Crystal record: Cs2ZnSnTeSe3 (Cm)

Cs2ZnSnTeSe3 was modelled from Cs2ZnSnTe4 (I-42m; itself a constructed crystal) by replacing 75% of the Te by Se in an ordered pattern.

How was it computed?
Our DFT code relaxed the cell in HSE06, with our DFT code's soft PAW datasets, plane waves to 420 eV, Gaussian smearing of 0.02 eV, and energies, forces and stresses corrected to twice the k-points along each axis by r2SCAN's change. A copy was also relaxed with r2SCAN (our DFT code) and the machine-learned potential PET-OMat-S.

Computing times, on virtual CPUs of a shared AMD EPYC server
Method | k-points | One run
HSE06 (our DFT code) | 3×3×3 | 2.7 min on 2 CPUs
r2SCAN (our DFT code) | 5×5×5 | 3.4 min on 1 CPU
RS-DDH (VASP) | 3×3×3 | not given
PET-OMat-S | n/a | under 1 s on 1 CPU
One run is the wall time to compute the 8-atom cell from scratch, at fixed geometry with those k-points, plus any analysis of its bands, orbitals and charges, which differs between methods. One run of RS-DDH (VASP) leaves out the run for its permittivity. Semilocal runs correct the energies, forces and stresses of HSE06 (our DFT code) for a coarse k-mesh, and a single run's time leaves them out.

Spin-orbit coupling is left out of the properties listed below, though the crystal holds Te. The HSE06 k-mesh is coarse, which can put its gap about 0.05 eV off.

Where are the atoms?
Monoclinic, Cm (No. 8), with a = 7.078 Å, b = 12.831 Å, c = 7.084 Å, β = 119.5°
Zn 2a (0.012, 0, 0.012)
Sn 2a (0.498, 0, 0.006)
Se 4b (0.253, 0.1459, 0.007), 2a (0.898, 0, 0.304)
Te 2a (0.595, 0, 0.675)
Cs 4b (0.245, 0.2462, 0.495)

What is known of its stability?
At 0 K, PBEsol in our DFT code finds no imaginary vibration at the zone centre. Its HSE06 energy of mixing from Cs2ZnSnTe4 and Cs2ZnSnSe4 in the I-42m structure is +8 meV/atom.

What does the calculation predict?
Property | HSE06 | r2SCAN | PET-OMat-S
Band gap (eV) | 2.38 | 1.78 | n/a
Formation energy (eV/atom) | −0.894 | −0.944 | −0.791
Volume per atom (Å³) | 34.98 | 34.48 | 35.88
Bulk modulus (GPa) | 17 | 20 | 16
Harmonic-mean electron mass (m_e) | n/a | 0.581 | n/a
Harmonic-mean hole mass (m_e) | n/a | 0.64 | n/a

In HSE06 the gap is indirect. GAM in the program VASP disagrees on the harmonic-mean electron mass, giving 0.289 m_e.